Relaxed structures from a DFT study of the Mo-terminated A15 Mo3Si(001) / 2.8 O atoms per nm² / Mo2Si-terminated A15 Mo3Si(001) junction

They can include metastable forms and reference structures, such as a clean host or a free molecule. Learned potentials proposed many of the starting structures, and made any amorphous part.

One of the parted halves (46 Mo, 1 O and 15 Si atoms), relaxed in r2SCAN with the first 24 atoms held:
62
Lattice="6.9069 0 0 -3.4535 10.3604 0 0 0 34" pbc="T T F"
Mo 1.727 1.727 6.5
Mo -1.727 5.18 6.5
Mo 1.727 8.634 6.5
Si 0 0 7.721
Mo 4.317 0.863 7.721
Mo -0.863 2.59 7.721
Si 3.453 3.453 7.721
Mo 0.863 4.317 7.721
Mo 2.59 6.044 7.721
Si 0 6.907 7.721
Mo -2.59 7.77 7.721
Mo -0.863 9.497 7.721
Mo 1.727 1.727 8.942
Mo -1.727 5.18 8.942
Mo 1.727 8.634 8.942
Si 3.453 0 10.163
Mo 6.044 0.863 10.163
Mo 4.317 2.59 10.163
Si 0 3.453 10.163
Mo 2.59 4.317 10.163
Mo 0.863 6.044 10.163
Si 3.453 6.907 10.163
Mo -0.863 7.77 10.163
Mo -2.59 9.497 10.163
Mo 1.723 1.727 11.406
Mo -1.722 5.186 11.425
Mo 1.725 8.627 11.423
Mo 4.312 0.86 12.597
Mo -0.863 2.597 12.604
Si 3.466 3.47 12.59
Mo 0.857 4.316 12.605
Mo 2.592 6.044 12.599
Si -0.001 6.91 12.606
Mo 4.316 7.764 12.596
Mo -0.862 9.5 12.59
Si 3.435 10.344 12.594
Mo 1.723 1.728 13.796
Mo 5.175 5.183 13.927
Mo 1.731 8.627 13.918
Mo 6.069 0.875 15.02
Mo 4.293 2.566 15.009
Mo 2.58 4.288 15.019
Mo 0.866 6.046 15.001
Si 3.448 6.912 15.019
Mo -0.865 7.756 15.008
Mo -2.574 9.519 15.008
Si 0.027 10.324 15.028
Si -0.043 3.491 15.088
Mo 1.718 1.728 16.259
Mo -1.721 5.164 16.483
Mo 1.722 8.642 16.509
Mo 4.279 0.883 17.34
Mo 2.584 6.052 17.301
Mo -2.558 7.769 17.301
Mo -0.923 9.494 17.35
Mo 6.028 2.487 17.412
Mo 0.961 4.342 17.41
Si 0.01 6.903 17.418
Si 3.506 3.443 17.471
Si 3.432 10.311 17.481
Mo 1.671 1.75 18.54
O 0.29 3.173 18.943

One of the parted halves (35 Mo, 1 O and 12 Si atoms), relaxed in r2SCAN with the first 24 atoms held:
48
Lattice="6.9069 0 0 -3.4535 10.3604 0 0 0 34" pbc="T T F"
Mo 1.652 1.771 23.832
Mo 5.106 5.225 23.832
Mo 1.652 8.678 23.832
Si 3.379 0.045 25.053
Mo 5.969 0.908 25.053
Mo 4.242 2.635 25.053
Si -0.074 3.498 25.053
Mo 2.516 4.362 25.053
Mo 0.789 6.088 25.053
Si 3.379 6.952 25.053
Mo -0.938 7.815 25.053
Mo -2.664 9.542 25.053
Mo 1.652 1.771 26.274
Mo 5.106 5.225 26.274
Mo 1.652 8.678 26.274
Si 6.833 0.045 27.495
Mo 4.242 0.908 27.495
Mo 5.969 2.635 27.495
Si 3.379 3.498 27.495
Mo 0.789 4.362 27.495
Mo 2.516 6.088 27.495
Si -0.074 6.952 27.495
Mo 4.242 7.815 27.495
Mo -0.938 9.542 27.495
O 3.068 10.138 18.678
Mo -1.725 5.266 19.115
Mo 1.685 8.729 19.09
Si 3.36 6.904 20.049
Si -0.048 3.475 20.142
Si 3.314 0.046 20.172
Mo 5.879 0.928 20.249
Mo 0.783 6.073 20.247
Mo -0.916 7.811 20.242
Mo -2.662 9.456 20.224
Mo 4.259 2.655 20.336
Mo 2.525 4.389 20.292
Mo 1.659 1.782 21.18
Mo 5.111 5.218 21.385
Mo 1.656 8.684 21.374
Si -0.023 0.097 22.59
Mo 4.257 0.88 22.623
Mo 5.961 2.659 22.639
Mo 0.772 4.369 22.62
Mo 2.526 6.089 22.598
Si -0.07 6.956 22.629
Mo 4.223 7.816 22.594
Mo -0.922 9.529 22.629
Si 3.339 3.461 22.65

One of the parted halves (45 Mo and 15 Si atoms), relaxed in r2SCAN with the first 24 atoms held:
60
Lattice="6.9069 0 0 -3.4535 10.3604 0 0 0 34" pbc="T T F"
Mo 1.727 1.727 6.5
Mo -1.727 5.18 6.5
Mo 1.727 8.634 6.5
Si 0 0 7.721
Mo 4.317 0.863 7.721
Mo -0.863 2.59 7.721
Si 3.453 3.453 7.721
Mo 0.863 4.317 7.721
Mo 2.59 6.044 7.721
Si 0 6.907 7.721
Mo -2.59 7.77 7.721
Mo -0.863 9.497 7.721
Mo 1.727 1.727 8.942
Mo -1.727 5.18 8.942
Mo 1.727 8.634 8.942
Si 3.453 0 10.163
Mo 6.044 0.863 10.163
Mo 4.317 2.59 10.163
Si 0 3.453 10.163
Mo 2.59 4.317 10.163
Mo 0.863 6.044 10.163
Si 3.453 6.907 10.163
Mo -0.863 7.77 10.163
Mo -2.59 9.497 10.163
Mo 1.727 1.727 11.421
Mo -1.727 5.18 11.421
Mo 1.726 8.633 11.421
Si 6.906 0 12.595
Mo 4.314 0.861 12.591
Mo -0.862 2.592 12.591
Si 3.453 3.453 12.596
Mo 0.861 4.314 12.591
Mo 2.591 6.046 12.591
Si -0.001 6.907 12.596
Mo 4.314 7.768 12.591
Mo -0.862 9.499 12.591
Mo 1.725 1.727 13.907
Mo -1.727 5.18 13.907
Mo 1.727 8.633 13.907
Si 3.452 -0.001 15.01
Mo 6.048 0.858 15
Mo 4.31 2.594 15
Si -0.001 3.453 15.011
Mo 2.594 4.311 15
Mo 0.858 6.049 15
Si 3.453 6.906 15.01
Mo -0.859 7.765 15.001
Mo -2.596 9.502 15
Mo 1.726 1.726 16.475
Mo 5.18 5.179 16.477
Mo 1.725 8.634 16.476
Mo 4.331 0.877 17.289
Mo 6.028 2.575 17.289
Mo 0.877 4.331 17.289
Mo 2.575 6.027 17.288
Mo -2.577 7.784 17.288
Mo -0.879 9.482 17.289
Si 6.906 -0.001 17.422
Si 3.453 3.452 17.423
Si -0.001 6.906 17.422

One of the parted halves (36 Mo, 2 O and 12 Si atoms), relaxed in r2SCAN with the first 24 atoms held:
50
Lattice="6.9069 0 0 -3.4535 10.3604 0 0 0 34" pbc="T T F"
Mo 1.652 1.771 23.832
Mo 5.106 5.225 23.832
Mo 1.652 8.678 23.832
Si 3.379 0.045 25.053
Mo 5.969 0.908 25.053
Mo 4.242 2.635 25.053
Si -0.074 3.498 25.053
Mo 2.516 4.362 25.053
Mo 0.789 6.088 25.053
Si 3.379 6.952 25.053
Mo -0.938 7.815 25.053
Mo -2.664 9.542 25.053
Mo 1.652 1.771 26.274
Mo 5.106 5.225 26.274
Mo 1.652 8.678 26.274
Si 6.833 0.045 27.495
Mo 4.242 0.908 27.495
Mo 5.969 2.635 27.495
Si 3.379 3.498 27.495
Mo 0.789 4.362 27.495
Mo 2.516 6.088 27.495
Si -0.074 6.952 27.495
Mo 4.242 7.815 27.495
Mo -0.938 9.542 27.495
O 3.737 3.837 18.567
O -0.431 6.614 18.567
Mo 5.107 5.225 19.018
Mo 1.544 1.652 19.086
Mo 1.763 8.8 19.087
Si 3.379 0.045 20.062
Mo 4.323 2.608 20.147
Si -0.036 3.474 20.102
Si 3.342 6.976 20.102
Mo -1.017 7.843 20.147
Mo 5.978 0.904 20.238
Mo 2.502 4.411 20.17
Mo 0.804 6.04 20.17
Mo -2.672 9.548 20.238
Mo 1.678 1.776 21.362
Mo 5.106 5.225 21.36
Mo 1.627 8.674 21.362
Si 6.833 0.045 22.635
Mo 4.244 0.901 22.598
Mo 5.967 2.637 22.586
Si 3.389 3.504 22.562
Mo 0.785 4.367 22.601
Mo 2.521 6.084 22.601
Si -0.083 6.947 22.562
Mo 4.245 7.814 22.586
Mo -0.938 9.55 22.598
